Relaxed crystal structures

Hf2Mn3Ir (R-3m), relaxed in r2SCAN:
{"group": "R-3m", "cell": {"a": 5.079, "c": 12.839}, "sites": [["Hf", "6c", 0, 0, 0.3753], ["Mn", "9d", 0.5, 0, 0.5], ["Ir", "3a", 0, 0, 0]]}

Y2HfN3 (Immm), relaxed in r2SCAN:
{"group": "Immm", "cell": {"a": 3.338, "b": 10.132, "c": 4.76}, "sites": [["Hf", "2a", 0, 0, 0], ["Y", "4g", 0, 0.3331, 0], ["N", "2c", 0.5, 0.5, 0], ["N", "4h", 0, 0.348, 0.5]]}

CaYHf2N4 (Imma), relaxed in r2SCAN:
{"group": "Imma", "cell": {"a": 6.657, "b": 6.605, "c": 9.366}, "sites": [["Hf", "4a", 0, 0, 0], ["Hf", "4c", 0.25, 0.25, 0.25], ["Ca", "4b", 0, 0, 0.5], ["Y", "4d", 0.25, 0.25, 0.75], ["N", "8h", 0, 0.0157, 0.2401], ["N", "8i", 0.2277, 0.25, 0.0086]]}

CaLuHf2N4 (Imma), relaxed in r2SCAN:
{"group": "Imma", "cell": {"a": 6.608, "b": 6.542, "c": 9.29}, "sites": [["Hf", "4a", 0, 0, 0], ["Hf", "4c", 0.25, 0.25, 0.25], ["Ca", "4b", 0, 0, 0.5], ["Lu", "4d", 0.25, 0.25, 0.75], ["N", "8h", 0, 0.0102, 0.2408], ["N", "8i", 0.2287, 0.25, 0.0064]]}

Ca2Hf2ON3 (R-3m), relaxed in r2SCAN:
{"group": "R-3m", "cell": {"a": 6.621, "c": 16.12}, "sites": [["Hf", "3a", 0, 0, 0], ["Hf", "9d", 0.5, 0, 0.5], ["Ca", "3b", 0, 0, 0.5], ["Ca", "9e", 0.5, 0, 0], ["O", "6c", 0, 0, 0.2407], ["N", "18h", 0.1515, 0.8485, 0.088]]}

LuMgHf2N4 (I-4m2), relaxed in r2SCAN:
{"group": "I-4m2", "cell": {"a": 4.53, "c": 9.136}, "sites": [["Hf", "2a", 0, 0, 0], ["Hf", "2c", 0, 0.5, 0.25], ["Mg", "2b", 0, 0, 0.5], ["Lu", "2d", 0, 0.5, 0.75], ["N", "4e", 0, 0, 0.2447], ["N", "4f", 0, 0.5, 0.4937]]}

CaLu4Hf3N8 (R-3m), relaxed in r2SCAN:
{"group": "R-3m", "cell": {"a": 6.562, "c": 16.222}, "sites": [["Ca", "3a", 0, 0, 0], ["Hf", "9d", 0.5, 0, 0.5], ["Lu", "3b", 0, 0, 0.5], ["Lu", "9e", 0.5, 0, 0], ["N", "6c", 0, 0, 0.2454], ["N", "18h", 0.1654, 0.8346, 0.0891]]}

CaHfH4 (I41/amd), relaxed in r2SCAN:
{"group": "I4_1/amd", "origin": 2, "cell": {"a": 5.069, "c": 9.488}, "sites": [["Hf", "4a", 0, 0.75, 0.125], ["Ca", "4b", 0, 0.25, 0.375], ["H", "16f", 0.2155, 0, 0]]}

LaHfN2 (Fd-3m), relaxed in r2SCAN:
{"group": "Fd-3m", "origin": 2, "cell": {"a": 9.733}, "sites": [["Hf", "16c", 0, 0, 0], ["La", "16d", 0.5, 0.5, 0.5], ["N", "32e", 0.2345, 0.2345, 0.2345]]}

LiHfS2 (Fd-3m), relaxed in r2SCAN:
{"group": "Fd-3m", "origin": 2, "cell": {"a": 10.313}, "sites": [["Hf", "16c", 0, 0, 0], ["Li", "16d", 0.5, 0.5, 0.5], ["S", "32e", 0.2497, 0.2497, 0.2497]]}

CaLuHf2N4 (R-3m), relaxed in r2SCAN:
{"group": "R-3m", "cell": {"a": 3.264, "c": 32.811}, "sites": [["Ca", "3a", 0, 0, 0], ["Lu", "3b", 0, 0, 0.5], ["Hf", "6c", 0, 0, 0.2491], ["N", "6c", 0, 0, 0.1237], ["N", "6c", 0, 0, 0.3823]]}

CaLuHf2N4 (P2/m), relaxed in r2SCAN:
{"group": "P2/m", "cell": {"a": 5.659, "b": 3.263, "c": 5.752, "beta": 108.99}, "sites": [["Ca", "1a", 0, 0, 0], ["Lu", "1e", 0.5, 0.5, 0], ["Hf", "1f", 0, 0.5, 0.5], ["Hf", "1g", 0.5, 0, 0.5], ["N", "2m", 0.7514, 0, 0.2698], ["N", "2n", 0.2649, 0.5, 0.2779]]}
